Relaxed structures: P63/mmc Ti(0001) on P63/mmc GaSe(0001)

7 cells of Ti(0001) on 4 of GaSe(0001), with [41-50] along [11-20]; the film is strained by −3.1% and −3.1% in the plane and +1.9% along its normal. The learned potential PET-MAD placed the film on the substrate, for up to three pairs of terminations. DFT then relaxed up to 6 Å on each side of the interface, with the rest of the substrate held and the rest of the film rigid, and the same atoms of each slab alone.

The interface (Ga24Se24Ti35), relaxed in r2SCAN+rVV10:
83
Lattice="7.515 0 0 -3.7575 6.5082 0 0 0 46.08" pbc="T T F"
Se -0.001 2.173 6.55
Se 3.756 2.173 6.55
Se -1.88 5.427 6.55
Se 1.878 5.427 6.55
Ga 1.877 1.087 7.713
Ga 5.634 1.087 7.713
Ga -0.002 4.341 7.713
Ga 3.755 4.341 7.713
Ga 1.88 1.084 10.154
Ga 5.637 1.084 10.154
Ga 0.001 4.339 10.154
Ga 3.759 4.339 10.154
Se 0 2.169 11.315
Se 3.758 2.169 11.315
Se -1.879 5.423 11.315
Se 1.879 5.423 11.315
Se 1.879 1.085 14.575
Se 5.636 1.085 14.575
Se 0 4.339 14.575
Se 3.757 4.339 14.575
Ga 0 2.169 15.734
Ga 3.758 2.169 15.734
Ga -1.879 5.423 15.734
Ga 1.879 5.423 15.734
Ga 0 2.169 18.167
Ga 3.758 2.169 18.167
Ga -1.879 5.423 18.167
Ga 1.879 5.423 18.167
Se 1.879 1.085 19.327
Se 5.636 1.085 19.327
Se 0 4.339 19.327
Se 3.757 4.339 19.327
Se 0 2.169 22.586
Se 3.758 2.169 22.586
Se -1.879 5.423 22.586
Se 1.879 5.423 22.586
Ga 3.755 4.304 23.744
Ga 1.884 1.131 23.751
Ga 5.634 1.123 23.773
Ga -0.008 4.3 23.753
Ga 5.59 0.22 26.032
Ga 3.859 5.176 26.011
Ga 1.949 0.384 26.067
Ga -0.064 5.071 26.071
Se 5.873 1.083 28.335
Se 2.124 1.409 28.321
Se -0.42 4.247 28.392
Se 3.747 4.374 28.353
Ti 0.063 1.916 30.009
Ti 5.265 3.523 30.201
Ti 3.018 5.823 30.183
Ti -1.841 6.263 30.165
Ti 4.427 0.941 30.309
Ti 2.601 2.974 30.278
Ti 0.52 4.731 30.533
Ti 6.257 0.696 32.437
Ti 1.454 1.544 32.395
Ti -0.693 3.373 32.538
Ti -2.823 5.217 32.479
Ti 4.125 2.514 32.662
Ti 2.052 4.396 32.691
Ti -0.197 6.264 32.676
Ti 1.999 0.026 34.963
Ti 4.682 0.956 34.963
Ti -0.149 1.885 34.963
Ti 2.535 2.815 34.963
Ti 5.219 3.745 34.963
Ti 0.388 4.675 34.963
Ti 3.072 5.604 34.963
Ti 6.297 0.642 37.358
Ti 1.466 1.572 37.358
Ti 4.149 2.502 37.358
Ti -0.682 3.432 37.358
Ti 2.002 4.361 37.358
Ti -2.829 5.291 37.358
Ti -0.145 6.221 37.358
Ti 2.004 0.022 39.573
Ti 4.688 0.951 39.573
Ti -0.143 1.881 39.573
Ti 2.541 2.811 39.573
Ti 5.225 3.741 39.573
Ti 0.394 4.67 39.573
Ti 3.078 5.6 39.573

The strained slab of P63/mmc Ti(0001) alone (Ti35), relaxed in r2SCAN+rVV10:
35
Lattice="7.515 0 0 -3.7575 6.5082 0 0 0 22.4" pbc="T T F"
Ti 1.98 0.08 6.571
Ti 4.663 1.011 6.566
Ti -0.169 1.941 6.571
Ti 2.515 2.87 6.574
Ti 5.201 3.8 6.571
Ti 0.37 4.731 6.571
Ti 3.053 5.66 6.572
Ti 6.271 0.7 8.779
Ti 1.44 1.629 8.78
Ti 4.127 2.558 8.779
Ti -0.704 3.49 8.78
Ti 1.979 4.419 8.781
Ti -2.852 5.348 8.78
Ti -0.167 6.28 8.779
Ti 1.981 0.083 11.201
Ti 4.665 1.013 11.201
Ti -0.166 1.943 11.201
Ti 2.518 2.872 11.201
Ti 5.202 3.802 11.201
Ti 0.371 4.732 11.201
Ti 3.055 5.662 11.201
Ti 6.279 0.7 13.596
Ti 1.448 1.629 13.596
Ti 4.132 2.559 13.596
Ti -0.699 3.489 13.596
Ti 1.985 4.418 13.596
Ti -2.846 5.348 13.596
Ti -0.162 6.278 13.596
Ti 1.986 0.079 15.811
Ti 4.67 1.008 15.811
Ti -0.161 1.938 15.811
Ti 2.523 2.868 15.811
Ti 5.207 3.798 15.811
Ti 0.376 4.728 15.811
Ti 3.06 5.657 15.811
